Relaxed structures from a DFT study of these cases:
- the reaction Ni* + 2 Cl* → NiCl2(g) at the added Ni atom (originally bonded to 4 Cl) on NiCl2(10-14) with one added NiCl2 unit
- the reaction Ni(CO)* + 2 Cl* → NiCl2(CO)(g) at the added Ni atom (originally bonded to 4 Cl) on NiCl2(10-14) with one added NiCl2 unit
- the reaction Ni* + CO(g) → Ni(CO)* at the added Ni atom (originally bonded to 4 Cl) on NiCl2(10-14) with one added NiCl2 unit
- the reaction Ni* + 2 Cl* + CO(g) → NiCl2(CO)(g) at the added Ni atom (originally bonded to 4 Cl) on NiCl2(10-14) with one added NiCl2 unit
- the added Ni atom (originally bonded to 4 Cl) carrying 1 CO on NiCl2(10-14) with one added NiCl2 unit
- the etch reaction NiCl2(s) + CO(g) → NiCl2(CO)(g) of bulk NiCl2 (R-3m)

They can include metastable forms and reference structures, such as a clean host or a free molecule. Learned potentials proposed many of the starting structures, and made any amorphous part.

A slab (50 Cl and 25 Ni atoms, net moment 50 μB), relaxed in r2SCAN+rVV10 with the first 18 atoms held:
75
Lattice="12.4831 0 0 -4.6805 11.5724 0 0 0 30" pbc="T T F"
Cl 9.55 1.821 6
Cl 6.689 3.749 6
Cl 3.828 5.678 6
Cl 0.968 7.607 6
Cl -1.893 9.536 6
Cl 7.73 11.464 6
Cl 4.924 1.132 6.312
Cl 2.064 3.06 6.312
Cl -0.797 4.989 6.312
Cl 8.825 6.918 6.312
Cl 5.965 8.847 6.312
Cl 3.104 10.775 6.312
Ni 7.295 1.563 6.384
Ni 4.435 3.492 6.384
Ni 1.574 5.42 6.384
Ni -1.287 7.349 6.384
Ni 8.336 9.278 6.384
Ni 5.475 11.207 6.384
Ni 4.865 1.041 8.716
Cl 7.225 1.454 8.703
Ni 2.005 2.974 8.718
Cl 4.364 3.382 8.7
Ni -0.854 4.907 8.727
Cl 1.505 5.316 8.702
Ni 8.766 6.83 8.717
Cl -1.356 7.246 8.701
Ni 5.903 8.758 8.716
Cl 8.259 9.172 8.7
Ni 3.042 10.684 8.714
Cl 5.402 11.098 8.703
Cl 2.51 0.642 8.755
Cl -0.345 2.579 8.769
Cl 9.282 4.503 8.765
Cl 6.413 6.428 8.755
Cl 3.554 8.354 8.75
Cl 0.69 10.284 8.751
Ni 2.475 0.579 11.146
Cl 4.818 0.977 11.102
Cl 1.976 2.91 11.107
Cl -0.889 4.852 11.122
Ni 6.371 6.368 11.145
Cl 8.717 6.779 11.105
Ni 3.505 8.285 11.141
Cl 5.858 8.691 11.104
Ni 0.644 10.213 11.142
Cl 2.995 10.612 11.097
Cl 0.117 0.169 11.185
Cl 9.762 2.136 11.239
Ni -0.376 2.52 11.163
Cl 6.874 4.027 11.185
Ni 9.238 4.454 11.162
Cl 4.015 5.944 11.175
Cl 1.149 7.874 11.179
Cl -1.717 9.809 11.176
Ni 0.081 0.085 13.508
Ni 6.808 3.962 13.506
Ni 3.948 5.864 13.499
Ni 1.094 7.796 13.509
Cl 3.464 8.216 13.539
Ni -1.763 9.718 13.498
Cl 0.6 10.151 13.538
Cl 2.438 0.505 13.559
Ni 9.758 2.131 13.641
Cl -0.365 2.414 13.564
Cl 9.136 4.42 13.565
Cl 6.314 6.303 13.559
Cl 7.368 1.626 13.688
Cl 5.511 11.301 13.686
Cl 4.578 3.676 13.906
Cl 1.702 5.605 13.886
Cl -1.164 7.537 13.89
Cl 8.453 9.486 13.91
Ni 8.517 0.288 15.33
Cl 9.716 2.066 15.979
Cl 2.839 10.372 16.43

A slab (1 C, 50 Cl, 25 Ni and 1 O atoms, net moment 50 μB), relaxed in r2SCAN+rVV10 with the first 18 atoms held:
77
Lattice="12.4831 0 0 -4.6805 11.5724 0 0 0 30" pbc="T T F"
Cl 9.55 1.821 6
Cl 6.689 3.749 6
Cl 3.828 5.678 6
Cl 0.968 7.607 6
Cl -1.893 9.536 6
Cl 7.73 11.464 6
Cl 4.924 1.132 6.312
Cl 2.064 3.06 6.312
Cl -0.797 4.989 6.312
Cl 8.825 6.918 6.312
Cl 5.965 8.847 6.312
Cl 3.104 10.775 6.312
Ni 7.295 1.563 6.384
Ni 4.435 3.492 6.384
Ni 1.574 5.42 6.384
Ni -1.287 7.349 6.384
Ni 8.336 9.278 6.384
Ni 5.475 11.207 6.384
Ni 4.86 1.042 8.714
Cl 7.224 1.457 8.7
Ni 1.993 2.964 8.73
Cl 4.354 3.38 8.699
Ni -0.86 4.888 8.73
Cl 1.496 5.304 8.702
Cl 6.411 6.439 8.741
Ni 8.766 6.825 8.714
Cl -1.359 7.232 8.7
Cl 3.558 8.363 8.742
Ni 5.908 8.766 8.713
Cl 8.264 9.172 8.7
Cl 0.704 10.287 8.741
Ni 3.05 10.693 8.713
Cl 5.408 11.105 8.702
Cl 2.505 0.641 8.76
Cl -0.353 2.562 8.789
Cl 9.278 4.492 8.759
Cl 4.827 0.972 11.097
Cl 1.96 2.9 11.126
Cl 6.856 4.046 11.125
Cl -0.908 4.833 11.126
Cl 4.003 5.959 11.147
Ni 6.365 6.373 11.127
Cl 8.714 6.769 11.096
Cl 1.162 7.875 11.148
Ni 3.51 8.293 11.127
Cl 5.854 8.699 11.105
Cl -1.681 9.802 11.125
Ni 0.661 10.22 11.128
Cl 3.009 10.618 11.105
Ni 2.476 0.571 11.152
Ni -0.397 2.497 11.203
Ni 9.223 4.438 11.152
Cl 0.121 0.169 11.263
Cl 9.735 2.104 11.265
Ni 6.754 3.922 13.431
Ni -1.758 9.661 13.432
Cl 9.107 4.423 13.549
Ni 3.925 5.838 13.461
Cl 6.28 6.283 13.545
Ni 1.08 7.757 13.462
Cl 0.61 10.107 13.545
Cl 2.501 0.456 13.55
Cl -0.444 2.422 13.597
Cl 3.451 8.204 13.557
Ni 0.162 0.059 13.66
Cl 7.318 1.72 13.671
Ni 9.618 2.107 13.666
Cl 8.472 9.356 13.67
Cl 4.511 3.654 13.839
Cl -1.165 7.481 13.84
Cl 5.542 11.304 13.839
Cl 1.68 5.578 13.856
Ni 10.592 0.27 16.037
Cl 0.272 0.027 16.104
Cl 9.555 2.198 16.093
C 4.827 10.517 16.756
O 4.139 9.702 17.118

A slab (1 C, 50 Cl, 25 Ni and 1 O atoms, net moment 50 μB), relaxed in r2SCAN+rVV10 with the first 18 atoms held:
77
Lattice="12.4831 0 0 -4.6805 11.5724 0 0 0 30" pbc="T T F"
Cl 9.55 1.821 6
Cl 6.689 3.749 6
Cl 3.828 5.678 6
Cl 0.968 7.607 6
Cl -1.893 9.536 6
Cl 7.73 11.464 6
Cl 4.924 1.132 6.312
Cl 2.064 3.06 6.312
Cl -0.797 4.989 6.312
Cl 8.825 6.918 6.312
Cl 5.965 8.847 6.312
Cl 3.104 10.775 6.312
Ni 7.295 1.563 6.384
Ni 4.435 3.492 6.384
Ni 1.574 5.42 6.384
Ni -1.287 7.349 6.384
Ni 8.336 9.278 6.384
Ni 5.475 11.207 6.384
Ni 4.859 1.035 8.719
Cl 7.215 1.445 8.701
Cl -0.346 2.579 8.744
Ni 2.003 2.969 8.716
Cl 4.362 3.376 8.701
Cl 9.282 4.507 8.748
Ni -0.852 4.909 8.718
Cl 1.503 5.319 8.701
Cl 6.424 6.43 8.745
Ni 8.772 6.836 8.719
Cl -1.353 7.251 8.703
Ni 5.903 8.756 8.716
Cl 8.267 9.174 8.701
Ni 3.04 10.679 8.72
Cl 5.394 11.097 8.701
Cl 2.52 0.629 8.765
Cl 3.541 8.357 8.765
Cl 0.683 10.268 8.759
Cl 0.097 0.182 11.139
Cl 4.829 0.961 11.12
Ni -0.393 2.517 11.133
Cl 1.957 2.912 11.094
Ni 9.239 4.444 11.137
Cl -0.899 4.844 11.105
Cl 4.036 5.941 11.14
Ni 6.383 6.364 11.133
Cl 8.73 6.768 11.105
Cl 5.867 8.692 11.094
Ni 0.641 10.206 11.113
Cl 2.982 10.624 11.12
Ni 2.463 0.576 11.16
Cl 9.728 2.102 11.159
Cl 6.887 4.018 11.16
Ni 3.513 8.284 11.16
Cl 1.154 7.92 11.314
Cl -1.671 9.823 11.312
Ni 0.001 0.074 13.452
Cl 2.354 0.579 13.531
Ni 9.666 2.01 13.479
Cl -0.468 2.438 13.544
Ni 6.822 3.927 13.478
Ni 3.972 5.815 13.453
Cl 6.338 6.265 13.544
Cl 3.56 8.185 13.531
Cl 9.184 4.362 13.551
Ni 1.197 7.761 13.745
Ni -1.835 9.805 13.743
Cl 1.733 5.508 13.762
Cl 8.359 9.455 13.761
Cl 0.698 10.294 13.779
Cl 7.418 1.742 13.903
Cl 4.58 3.631 13.866
Cl -1.125 7.591 13.919
Cl 5.551 11.394 13.863
Ni 0.313 9.721 15.994
Cl 1.545 7.925 16.149
Cl -1.814 10.192 16.15
C 1.272 11.141 16.773
O 6.531 0.425 17.215

A slab (1 C, 50 Cl, 25 Ni and 1 O atoms, net moment 50 μB), relaxed in r2SCAN+rVV10 with the first 18 atoms held:
77
Lattice="12.4831 0 0 -4.6805 11.5724 0 0 0 30" pbc="T T F"
Cl 9.55 1.821 6
Cl 6.689 3.749 6
Cl 3.828 5.678 6
Cl 0.968 7.607 6
Cl -1.893 9.536 6
Cl 7.73 11.464 6
Cl 4.924 1.132 6.312
Cl 2.064 3.06 6.312
Cl -0.797 4.989 6.312
Cl 8.825 6.918 6.312
Cl 5.965 8.847 6.312
Cl 3.104 10.775 6.312
Ni 7.295 1.563 6.384
Ni 4.435 3.492 6.384
Ni 1.574 5.42 6.384
Ni -1.287 7.349 6.384
Ni 8.336 9.278 6.384
Ni 5.475 11.207 6.384
Ni 4.863 1.044 8.717
Cl 7.225 1.458 8.701
Ni 1.996 2.967 8.729
Cl 4.357 3.382 8.701
Ni -0.858 4.892 8.729
Cl 1.498 5.307 8.703
Cl 6.412 6.438 8.743
Ni 8.766 6.827 8.715
Cl -1.359 7.236 8.701
Cl 3.557 8.363 8.745
Ni 5.908 8.766 8.712
Cl 8.264 9.173 8.701
Cl 0.703 10.289 8.746
Ni 3.05 10.694 8.713
Cl 5.407 11.106 8.703
Cl 2.511 0.643 8.762
Cl -0.351 2.565 8.784
Cl 9.278 4.495 8.76
Cl 4.827 0.974 11.104
Cl 1.964 2.9 11.123
Cl 6.856 4.044 11.132
Cl -0.906 4.836 11.123
Ni 6.366 6.372 11.13
Cl 8.713 6.77 11.098
Ni 3.511 8.294 11.128
Cl 5.855 8.697 11.104
Cl -1.68 9.804 11.135
Ni 0.661 10.222 11.132
Cl 3.008 10.619 11.106
Cl 0.128 0.164 11.244
Ni 2.477 0.573 11.158
Ni -0.396 2.497 11.192
Ni 9.225 4.44 11.153
Cl 4.004 5.959 11.152
Cl 1.161 7.877 11.154
Cl 9.731 2.111 11.252
Ni 6.761 3.922 13.441
Ni -1.762 9.666 13.442
Ni 3.928 5.837 13.465
Cl 6.283 6.283 13.547
Ni 1.08 7.76 13.468
Ni 0.135 0.055 13.638
Cl 2.482 0.455 13.565
Cl -0.44 2.415 13.57
Cl 9.113 4.422 13.551
Cl 3.453 8.207 13.561
Cl 0.61 10.112 13.553
Cl 7.328 1.719 13.697
Ni 9.634 2.106 13.659
Cl 8.47 9.357 13.685
Cl 5.525 11.277 13.724
Cl 4.516 3.653 13.845
Cl -1.163 7.486 13.848
Cl 1.683 5.581 13.862
Ni 10.391 0.027 15.981
Cl 0.072 0.058 16.09
Cl 9.68 2.142 16.053
C 4.055 10.82 16.388
O 3.017 10.42 16.555

A slab (1 C, 50 Cl, 25 Ni and 1 O atoms, net moment 48 μB), relaxed in r2SCAN+rVV10 with the first 18 atoms held:
77
Lattice="12.4831 0 0 -4.6805 11.5724 0 0 0 30" pbc="T T F"
Cl 9.55 1.821 6
Cl 6.689 3.749 6
Cl 3.828 5.678 6
Cl 0.968 7.607 6
Cl -1.893 9.536 6
Cl 7.73 11.464 6
Cl 4.924 1.132 6.312
Cl 2.064 3.06 6.312
Cl -0.797 4.989 6.312
Cl 8.825 6.918 6.312
Cl 5.965 8.847 6.312
Cl 3.104 10.775 6.312
Ni 7.295 1.563 6.384
Ni 4.435 3.492 6.384
Ni 1.574 5.42 6.384
Ni -1.287 7.349 6.384
Ni 8.336 9.278 6.384
Ni 5.475 11.207 6.384
Ni 4.859 1.041 8.712
Cl 7.225 1.459 8.699
Ni 1.99 2.963 8.734
Cl 4.351 3.379 8.698
Ni -0.86 4.885 8.734
Cl 1.494 5.301 8.702
Cl 6.412 6.441 8.737
Ni 8.766 6.823 8.712
Cl -1.359 7.229 8.698
Cl 3.56 8.365 8.739
Ni 5.91 8.769 8.713
Cl 8.266 9.174 8.699
Cl 0.705 10.288 8.736
Ni 3.053 10.695 8.712
Cl 5.41 11.109 8.701
Cl 2.497 0.642 8.764
Cl -0.356 2.557 8.811
Cl 9.281 4.484 8.764
Cl 4.829 0.975 11.089
Cl 1.966 2.903 11.131
Cl 6.858 4.049 11.118
Cl -0.906 4.839 11.131
Cl 4.006 5.962 11.144
Ni 6.367 6.379 11.122
Cl 8.716 6.771 11.089
Cl 1.164 7.878 11.144
Ni 3.514 8.297 11.124
Cl 5.858 8.706 11.103
Cl -1.68 9.805 11.118
Ni 0.666 10.222 11.122
Cl 3.014 10.623 11.102
Ni 2.475 0.572 11.154
Ni -0.388 2.511 11.234
Ni 9.225 4.437 11.154
Cl 0.104 0.185 11.328
Cl 9.754 2.095 11.328
Ni 6.746 3.941 13.423
Ni -1.737 9.661 13.423
Cl 2.539 0.466 13.542
Cl 9.101 4.457 13.541
Ni 3.931 5.859 13.461
Cl 6.283 6.296 13.537
Ni 1.097 7.77 13.461
Cl 3.461 8.219 13.542
Cl 0.62 10.114 13.537
Ni 0.221 0.067 13.725
Cl 7.311 1.741 13.671
Ni 9.601 2.158 13.724
Cl -0.405 2.486 13.65
Cl 8.495 9.358 13.672
Cl 4.507 3.671 13.84
Cl -1.148 7.484 13.839
Cl 1.689 5.592 13.864
Cl 5.65 11.465 14.328
Ni 11.102 1.037 16.129
Cl 9.39 2.32 16.125
Cl -4.231 11.504 16.126
C 11.701 1.926 17.489
O -0.383 2.518 18.367

A slab (1 C, 50 Cl, 25 Ni and 1 O atoms, net moment 48 μB), relaxed in r2SCAN+rVV10 with the first 18 atoms held:
77
Lattice="12.4831 0 0 -4.6805 11.5724 0 0 0 30" pbc="T T F"
Cl 9.55 1.821 6
Cl 6.689 3.749 6
Cl 3.828 5.678 6
Cl 0.968 7.607 6
Cl -1.893 9.536 6
Cl 7.73 11.464 6
Cl 4.924 1.132 6.312
Cl 2.064 3.06 6.312
Cl -0.797 4.989 6.312
Cl 8.825 6.918 6.312
Cl 5.965 8.847 6.312
Cl 3.104 10.775 6.312
Ni 7.295 1.563 6.384
Ni 4.435 3.492 6.384
Ni 1.574 5.42 6.384
Ni -1.287 7.349 6.384
Ni 8.336 9.278 6.384
Ni 5.475 11.207 6.384
Cl 2.513 0.638 8.75
Ni 4.865 1.042 8.716
Cl 7.225 1.454 8.7
Ni 1.996 2.966 8.718
Cl 4.357 3.381 8.698
Ni -0.862 4.895 8.73
Cl 1.497 5.307 8.701
Cl 6.414 6.434 8.749
Ni 8.766 6.823 8.723
Cl -1.36 7.238 8.701
Cl 3.555 8.359 8.748
Ni 5.905 8.758 8.715
Cl 8.263 9.168 8.699
Ni 3.045 10.688 8.716
Cl 5.404 11.099 8.7
Cl -0.355 2.568 8.764
Cl 9.278 4.497 8.771
Cl 0.695 10.285 8.755
Ni 2.483 0.579 11.136
Cl 4.824 0.978 11.103
Cl 1.96 2.899 11.103
Cl 6.867 4.039 11.145
Cl -0.901 4.832 11.127
Ni 6.368 6.364 11.14
Cl 8.717 6.77 11.113
Ni 3.508 8.293 11.137
Cl 5.857 8.695 11.107
Ni 0.656 10.225 11.144
Cl 3.006 10.62 11.106
Cl 0.122 0.147 11.169
Cl 9.737 2.104 11.246
Ni -0.399 2.5 11.16
Ni 9.229 4.435 11.176
Cl 4.004 5.961 11.16
Cl 1.153 7.884 11.169
Cl -1.703 9.809 11.182
Ni 0.115 0.076 13.481
Cl -0.4 2.375 13.543
Ni 6.773 3.909 13.457
Ni 3.932 5.844 13.479
Cl 6.294 6.279 13.545
Ni 1.08 7.778 13.488
Ni -1.745 9.714 13.498
Cl 2.452 0.503 13.555
Cl 9.134 4.385 13.58
Cl 3.452 8.213 13.558
Cl 0.613 10.139 13.557
Cl 7.33 1.711 13.708
Ni 9.641 2.056 13.667
Cl 5.567 11.245 13.724
Cl 4.518 3.66 13.839
Cl 1.68 5.595 13.863
Cl -1.17 7.527 13.88
Cl 8.473 9.476 13.922
Ni 5.495 11.23 15.929
Cl 9.861 1.816 15.975
C 5.712 9.502 16.049
O 5.833 8.381 16.155
Cl 5.462 11.071 18.043

A slab (1 C, 50 Cl, 25 Ni and 1 O atoms, net moment 48 μB), relaxed in r2SCAN+rVV10 with the first 18 atoms held:
77
Lattice="12.4831 0 0 -4.6805 11.5724 0 0 0 30" pbc="T T F"
Cl 9.55 1.821 6
Cl 6.689 3.749 6
Cl 3.828 5.678 6
Cl 0.968 7.607 6
Cl -1.893 9.536 6
Cl 7.73 11.464 6
Cl 4.924 1.132 6.312
Cl 2.064 3.06 6.312
Cl -0.797 4.989 6.312
Cl 8.825 6.918 6.312
Cl 5.965 8.847 6.312
Cl 3.104 10.775 6.312
Ni 7.295 1.563 6.384
Ni 4.435 3.492 6.384
Ni 1.574 5.42 6.384
Ni -1.287 7.349 6.384
Ni 8.336 9.278 6.384
Ni 5.475 11.207 6.384
Cl 2.512 0.639 8.747
Ni 4.865 1.043 8.714
Cl 7.224 1.456 8.701
Ni 1.996 2.967 8.718
Cl 4.357 3.382 8.7
Ni -0.86 4.895 8.73
Cl 1.498 5.307 8.702
Ni 8.766 6.824 8.722
Cl -1.36 7.236 8.702
Cl 3.557 8.358 8.745
Ni 5.906 8.759 8.717
Cl 8.263 9.17 8.701
Cl 0.696 10.287 8.749
Ni 3.046 10.688 8.714
Cl 5.404 11.1 8.702
Cl -0.355 2.568 8.764
Cl 9.279 4.495 8.774
Cl 6.416 6.434 8.752
Ni 2.481 0.578 11.132
Cl 4.823 0.979 11.1
Cl 1.959 2.897 11.105
Cl -0.899 4.827 11.129
Ni 6.369 6.368 11.145
Cl 8.72 6.769 11.113
Ni 3.504 8.287 11.133
Cl 5.857 8.694 11.107
Ni 0.656 10.223 11.136
Cl 3.004 10.618 11.102
Cl 0.116 0.149 11.17
Ni -0.399 2.497 11.162
Cl 6.868 4.041 11.152
Ni 9.23 4.434 11.174
Cl 4.009 5.954 11.159
Cl 1.145 7.881 11.154
Cl -1.702 9.812 11.164
Cl 9.736 2.099 11.252
Ni 0.117 0.06 13.482
Cl 2.451 0.502 13.549
Ni 6.78 3.924 13.465
Ni 3.936 5.854 13.481
Ni 1.084 7.772 13.473
Cl 3.441 8.211 13.535
Ni -1.745 9.706 13.481
Cl 0.61 10.138 13.548
Cl -0.403 2.368 13.556
Cl 9.146 4.389 13.582
Cl 6.298 6.289 13.555
Cl 7.345 1.72 13.725
Ni 9.651 2.055 13.661
Cl 5.568 11.261 13.791
Cl 4.529 3.666 13.857
Cl 1.683 5.589 13.861
Cl -1.166 7.52 13.869
Cl 8.486 9.463 13.879
Cl 9.851 1.884 16.015
Ni 5.43 11.303 16.017
Cl 5.677 9.2 16.219
C 5.335 11.24 17.742
O 5.275 11.203 18.873

A slab (1 C, 50 Cl, 25 Ni and 1 O atoms, net moment 50 μB), relaxed in r2SCAN+rVV10 with the first 18 atoms held:
77
Lattice="12.4831 0 0 -4.6805 11.5724 0 0 0 30" pbc="T T F"
Cl 9.55 1.821 6
Cl 6.689 3.749 6
Cl 3.828 5.678 6
Cl 0.968 7.607 6
Cl -1.893 9.536 6
Cl 7.73 11.464 6
Cl 4.924 1.132 6.312
Cl 2.064 3.06 6.312
Cl -0.797 4.989 6.312
Cl 8.825 6.918 6.312
Cl 5.965 8.847 6.312
Cl 3.104 10.775 6.312
Ni 7.295 1.563 6.384
Ni 4.435 3.492 6.384
Ni 1.574 5.42 6.384
Ni -1.287 7.349 6.384
Ni 8.336 9.278 6.384
Ni 5.475 11.207 6.384
Ni 4.862 1.043 8.714
Cl 7.225 1.458 8.701
Ni 1.996 2.967 8.73
Cl 4.357 3.383 8.701
Ni -0.86 4.891 8.728
Cl 1.498 5.307 8.703
Cl 6.412 6.439 8.745
Ni 8.767 6.828 8.716
Cl -1.358 7.236 8.701
Cl 3.559 8.362 8.744
Ni 5.91 8.766 8.713
Cl 8.264 9.174 8.701
Cl 0.704 10.287 8.741
Ni 3.051 10.693 8.711
Cl 5.409 11.105 8.703
Cl 2.509 0.643 8.76
Cl -0.351 2.564 8.782
Cl 9.276 4.497 8.761
Cl 4.831 0.972 11.097
Cl 1.963 2.904 11.123
Cl 6.855 4.046 11.133
Cl -0.908 4.836 11.121
Ni 6.366 6.372 11.131
Cl 8.714 6.768 11.102
Ni 3.511 8.293 11.128
Cl 5.855 8.697 11.106
Cl -1.684 9.802 11.132
Ni 0.659 10.218 11.128
Cl 3.006 10.617 11.102
Ni 2.479 0.575 11.154
Cl 9.727 2.108 11.24
Ni -0.397 2.498 11.191
Ni 9.223 4.439 11.156
Cl 4.004 5.959 11.153
Cl 1.163 7.873 11.151
Cl 0.13 0.169 11.253
Ni 6.76 3.917 13.439
Ni -1.759 9.669 13.441
Ni 3.928 5.839 13.467
Ni 1.078 7.759 13.464
Cl 0.609 10.109 13.546
Cl 2.504 0.464 13.555
Ni 9.623 2.075 13.636
Cl -0.457 2.426 13.57
Cl 9.114 4.399 13.562
Cl 6.285 6.284 13.551
Cl 3.454 8.206 13.561
Ni 0.161 0.077 13.657
Cl 7.319 1.714 13.685
Cl 8.469 9.368 13.697
Cl 5.52 11.279 13.722
Cl 4.514 3.656 13.845
Cl -1.167 7.486 13.844
Cl 1.683 5.582 13.862
Ni 5.753 11.568 15.978
Cl 0.175 0.135 16.051
Cl 9.65 2.013 16.089
C 5.649 9.741 16.382
O 5.664 8.628 16.547

A slab (48 Cl and 24 Ni atoms, net moment 48 μB), relaxed in r2SCAN+rVV10 with the first 18 atoms held:
72
Lattice="12.4831 0 0 -4.6805 11.5724 0 0 0 30" pbc="T T F"
Cl 9.55 1.821 6
Cl 6.689 3.749 6
Cl 3.828 5.678 6
Cl 0.968 7.607 6
Cl -1.893 9.536 6
Cl 7.73 11.464 6
Cl 4.924 1.132 6.312
Cl 2.064 3.06 6.312
Cl -0.797 4.989 6.312
Cl 8.825 6.918 6.312
Cl 5.965 8.847 6.312
Cl 3.104 10.775 6.312
Ni 7.295 1.563 6.384
Ni 4.435 3.492 6.384
Ni 1.574 5.42 6.384
Ni -1.287 7.349 6.384
Ni 8.336 9.278 6.384
Ni 5.475 11.207 6.384
Ni 4.865 1.043 8.716
Cl 7.225 1.456 8.702
Ni 2.004 2.972 8.718
Cl 4.36 3.384 8.701
Ni -0.858 4.902 8.719
Cl 1.502 5.313 8.702
Ni 8.766 6.83 8.718
Cl -1.358 7.242 8.701
Ni 5.906 8.759 8.72
Cl 8.263 9.171 8.702
Ni 3.045 10.688 8.717
Cl 5.404 11.096 8.702
Cl 2.512 0.643 8.751
Cl -0.345 2.573 8.754
Cl 9.276 4.499 8.754
Cl 6.414 6.432 8.753
Cl 3.556 8.36 8.753
Cl 0.695 10.288 8.754
Ni 2.47 0.577 11.144
Cl 4.817 0.976 11.107
Ni -0.393 2.504 11.145
Cl 1.959 2.905 11.108
Ni 9.23 4.432 11.144
Cl -0.901 4.833 11.108
Ni 6.371 6.362 11.144
Cl 8.719 6.763 11.107
Ni 3.51 8.293 11.144
Cl 5.859 8.691 11.112
Ni 0.649 10.22 11.144
Cl 3 10.62 11.108
Cl 0.115 0.165 11.163
Cl 9.733 2.091 11.163
Cl 6.87 4.022 11.161
Cl 4.011 5.953 11.162
Cl 1.153 7.878 11.162
Cl -1.709 9.809 11.163
Ni 0.038 0.057 13.481
Ni 9.66 1.985 13.479
Ni 6.801 3.915 13.479
Ni 3.941 5.843 13.482
Ni 1.078 7.773 13.479
Ni -1.778 9.704 13.482
Cl 2.412 0.49 13.553
Cl -0.45 2.417 13.553
Cl 9.171 4.345 13.551
Cl 6.31 6.275 13.553
Cl 3.451 8.203 13.552
Cl 0.591 10.134 13.551
Cl 7.405 1.728 13.865
Cl 4.545 3.658 13.863
Cl 1.687 5.586 13.859
Cl -1.176 7.516 13.863
Cl 8.451 9.444 13.864
Cl 5.587 11.369 13.865

A molecule (1 C, 2 Cl, 1 Ni and 1 O atoms, net moment 2 μB), relaxed in r2SCAN+rVV10:
5
pbc="F F F"
Ni -0.527 -0.432 -0.226
Cl -0.313 -0.63 -2.299
Cl -1.653 -0.975 1.453
C 0.833 0.68 0.359
O 1.661 1.357 0.714

A molecule (1 C, 2 Cl, 1 Ni and 1 O atoms), relaxed in r2SCAN+rVV10:
5
pbc="F F F"
Ni 0.338 -0.27 0.643
Cl -0.952 0.535 2.035
Cl 1.898 -1.293 -0.234
C -0.395 0.316 -0.752
O -0.889 0.712 -1.692

A slab (48 Cl and 24 Ni atoms, net moment 48 μB), relaxed in r2SCAN+rVV10 with the first 18 atoms held:
72
Lattice="12.4831 0 0 -4.6805 11.5724 0 0 0 30" pbc="T T F"
Cl 9.55 1.821 6
Cl 6.689 3.749 6
Cl 3.828 5.678 6
Cl 0.968 7.607 6
Cl -1.893 9.536 6
Cl 7.73 11.464 6
Cl 4.924 1.132 6.312
Cl 2.064 3.06 6.312
Cl -0.797 4.989 6.312
Cl 8.825 6.918 6.312
Cl 5.965 8.847 6.312
Cl 3.104 10.775 6.312
Ni 7.295 1.563 6.384
Ni 4.435 3.492 6.384
Ni 1.574 5.42 6.384
Ni -1.287 7.349 6.384
Ni 8.336 9.278 6.384
Ni 5.475 11.207 6.384
Ni 4.865 1.043 8.716
Cl 7.225 1.456 8.702
Ni 2.004 2.972 8.718
Cl 4.359 3.384 8.701
Ni -0.857 4.902 8.719
Cl 1.502 5.313 8.702
Ni 8.767 6.83 8.718
Cl -1.357 7.243 8.701
Ni 5.906 8.759 8.72
Cl 8.262 9.172 8.702
Ni 3.044 10.688 8.718
Cl 5.404 11.096 8.702
Cl 2.512 0.643 8.752
Cl -0.344 2.573 8.754
Cl 9.278 4.5 8.752
Cl 6.416 6.432 8.753
Cl 3.556 8.36 8.753
Cl 0.695 10.287 8.753
Ni 2.47 0.575 11.143
Cl 4.817 0.976 11.107
Ni -0.392 2.504 11.145
Cl 1.958 2.904 11.109
Ni 9.23 4.432 11.144
Cl -0.901 4.832 11.109
Ni 6.372 6.363 11.144
Cl 8.721 6.762 11.108
Ni 3.509 8.292 11.144
Cl 5.859 8.69 11.111
Ni 0.648 10.22 11.145
Cl 2.999 10.619 11.108
Cl 0.112 0.166 11.162
Cl 9.733 2.091 11.162
Cl 6.871 4.023 11.162
Cl 4.012 5.953 11.163
Cl 1.153 7.878 11.163
Cl -1.709 9.808 11.162
Ni 0.039 0.058 13.482
Ni 9.661 1.985 13.48
Ni 6.802 3.915 13.48
Ni 3.941 5.843 13.482
Ni 1.077 7.772 13.481
Ni -1.781 9.701 13.479
Cl 2.41 0.487 13.553
Cl -0.45 2.417 13.553
Cl 9.173 4.346 13.551
Cl 6.312 6.276 13.554
Cl 3.45 8.202 13.552
Cl 0.592 10.132 13.552
Cl 7.406 1.728 13.864
Cl 4.546 3.658 13.864
Cl 1.686 5.586 13.86
Cl -1.176 7.513 13.863
Cl 8.446 9.443 13.861
Cl 5.588 11.37 13.863
